Relaxed crystal structures

Tl10Hg3Cl16 (I4/m), relaxed in r2SCAN+rVV10:
{"group": "I4/m", "cell": {"a": 8.308, "c": 23.693}, "sites": [["Tl", "4e", 0, 0, 0.2632], ["Tl", "16i", 0.1326, 0.3363, 0.4105], ["Hg", "2a", 0, 0, 0], ["Hg", "4d", 0, 0.5, 0.25], ["Cl", "4e", 0, 0, 0.1002], ["Cl", "4e", 0, 0, 0.3994], ["Cl", "8h", 0.1512, 0.3257, 0], ["Cl", "16i", 0.1729, 0.665, 0.3148]]}

TlHgI3 (Pnma), relaxed in r2SCAN+rVV10:
{"group": "Pnma", "cell": {"a": 10.331, "b": 4.816, "c": 15.295}, "sites": [["Tl", "4c", 0.4643, 0.25, 0.8377], ["Hg", "4c", 0.1731, 0.25, 0.0438], ["I", "4c", 0.2725, 0.25, 0.2078], ["I", "4c", 0.1518, 0.25, 0.4768], ["I", "4c", 0.0405, 0.25, 0.89]]}

Tl2HgI4 (Pnma), relaxed in r2SCAN+rVV10:
{"group": "Pnma", "cell": {"a": 9.978, "b": 8.197, "c": 14.251}, "sites": [["Tl", "4c", 0.577, 0.25, 0.4629], ["Tl", "4c", 0.9587, 0.25, 0.6665], ["Hg", "4c", 0.1938, 0.25, 0.4222], ["I", "4c", 0.9205, 0.25, 0.4229], ["I", "4c", 0.3065, 0.25, 0.6064], ["I", "8d", 0.3359, 0.9869, 0.3421]]}

Tl2HgI4 (Fd-3m), relaxed in r2SCAN+rVV10:
{"group": "Fd-3m", "origin": 2, "cell": {"a": 13.534}, "sites": [["Tl", "16d", 0.5, 0.5, 0.5], ["Hg", "8a", 0.125, 0.125, 0.125], ["I", "32e", 0.2453, 0.2453, 0.2453]]}

Tl2HgI4 (P21), relaxed in r2SCAN+rVV10:
{"group": "P2_1", "cell": {"a": 7.941, "b": 8.142, "c": 9.037, "beta": 106.54}, "sites": [["Tl", "2a", 0.7406, 0.275, 0.0635], ["Tl", "2a", 0.7293, 0.2893, 0.5547], ["Hg", "2a", 0.2702, 0.2282, 0.1887], ["I", "2a", 0.0672, 0.1789, 0.8838], ["I", "2a", 0.0766, 0.1888, 0.4022], ["I", "2a", 0.5461, 0.9876, 0.2621], ["I", "2a", 0.4794, 0.5123, 0.2434]]}

Tl2BaHgI6 (P21/m), relaxed in r2SCAN+rVV10:
{"group": "P2_1/m", "cell": {"a": 9.323, "b": 4.902, "c": 17.51, "beta": 93.46}, "sites": [["Tl", "2e", 0.3957, 0.25, 0.8392], ["Tl", "2e", 0.9053, 0.25, 0.7197], ["Hg", "2e", 0.1942, 0.25, 0.0463], ["Ba", "2e", 0.7294, 0.25, 0.4495], ["I", "2e", 0.3171, 0.25, 0.1964], ["I", "2e", 0.0274, 0.25, 0.9045], ["I", "2e", 0.6509, 0.25, 0.0098], ["I", "2e", 0.8062, 0.25, 0.2619], ["I", "2e", 0.5128, 0.25, 0.6116], ["I", "2e", 0.1189, 0.25, 0.4318]]}

Tl2HgI4 (Ama2), relaxed in r2SCAN+rVV10:
{"group": "Ama2", "cell": {"a": 11.545, "b": 11.339, "c": 8.402}, "sites": [["Tl", "4a", 0, 0, 0], ["Tl", "4b", 0.25, 0.2362, 0.4484], ["Hg", "4b", 0.25, 0.2725, 0.9691], ["I", "4b", 0.25, 0.0624, 0.7827], ["I", "4b", 0.25, 0.4681, 0.7549], ["I", "8c", 0.042, 0.2872, 0.1411]]}

KTl2HgI5 (Cmc21), relaxed in r2SCAN+rVV10:
{"group": "Cmc2_1", "cell": {"a": 8.44, "b": 23.98, "c": 7.463}, "sites": [["K", "4a", 0, 0.2041, 0.25], ["Tl", "8b", 0.2211, 0.9397, 0.1168], ["Hg", "4a", 0, 0.3565, 0.5434], ["I", "4a", 0, 0.0587, 0.2205], ["I", "4a", 0, 0.3501, -0.0864], ["I", "4a", 0, 0.4721, 0.4371], ["I", "8b", 0.2645, 0.3098, 0.3692]]}

K3HgI5 (Cmc21), relaxed in r2SCAN+rVV10:
{"group": "Cmc2_1", "cell": {"a": 8.993, "b": 23.154, "c": 7.74}, "sites": [["K", "4a", 0, 0.2071, 0.25], ["K", "8b", 0.2362, 0.9397, 0.1674], ["Hg", "4a", 0, 0.3547, 0.597], ["I", "4a", 0, -0.0557, -0.1866], ["I", "4a", 0, 0.3462, -0.0481], ["I", "4a", 0, 0.4716, 0.477], ["I", "8b", 0.2502, 0.31, 0.4151]]}

Tl2HgI4 (P21), relaxed in r2SCAN:
{"group": "P2_1", "cell": {"a": 8.077, "b": 8.31, "c": 9.256, "beta": 106.86}, "sites": [["Tl", "2a", 0.7351, 0.275, 0.0614], ["Tl", "2a", 0.7339, 0.2931, 0.5572], ["Hg", "2a", 0.2677, 0.2316, 0.1903], ["I", "2a", 0.0651, 0.1742, 0.8924], ["I", "2a", 0.0716, 0.186, 0.3943], ["I", "2a", 0.537, 0.991, 0.2628], ["I", "2a", 0.4761, 0.5092, 0.2453]]}

Tl2HgI4 (Pbam), relaxed in r2SCAN+rVV10:
{"group": "Pbam", "cell": {"a": 8.806, "b": 13.042, "c": 4.882}, "sites": [["Tl", "4h", 0.0953, 0.3245, 0.5], ["Hg", "2a", 0, 0, 0], ["I", "4h", 0.2329, 0.0655, 0.5], ["I", "4g", 0.3801, 0.3057, 0]]}

Tl2HgI4 (P21/c), relaxed in r2SCAN+rVV10:
{"group": "P2_1/n", "cell": {"a": 8.1, "b": 10.114, "c": 14.244, "beta": 97.67}, "sites": [["Tl", "4e", 0.2871, 0.3947, 0.5622], ["Tl", "4e", 0.313, 0.0039, 0.3251], ["Hg", "4e", 0.2106, 0.7858, 0.5747], ["I", "4e", 0.265, 0.0573, 0.5529], ["I", "4e", 1.0072, 0.7662, 0.716], ["I", "4e", 0.5254, 0.6662, 0.6411], ["I", "4e", 0.1312, 0.6509, 0.402]]}
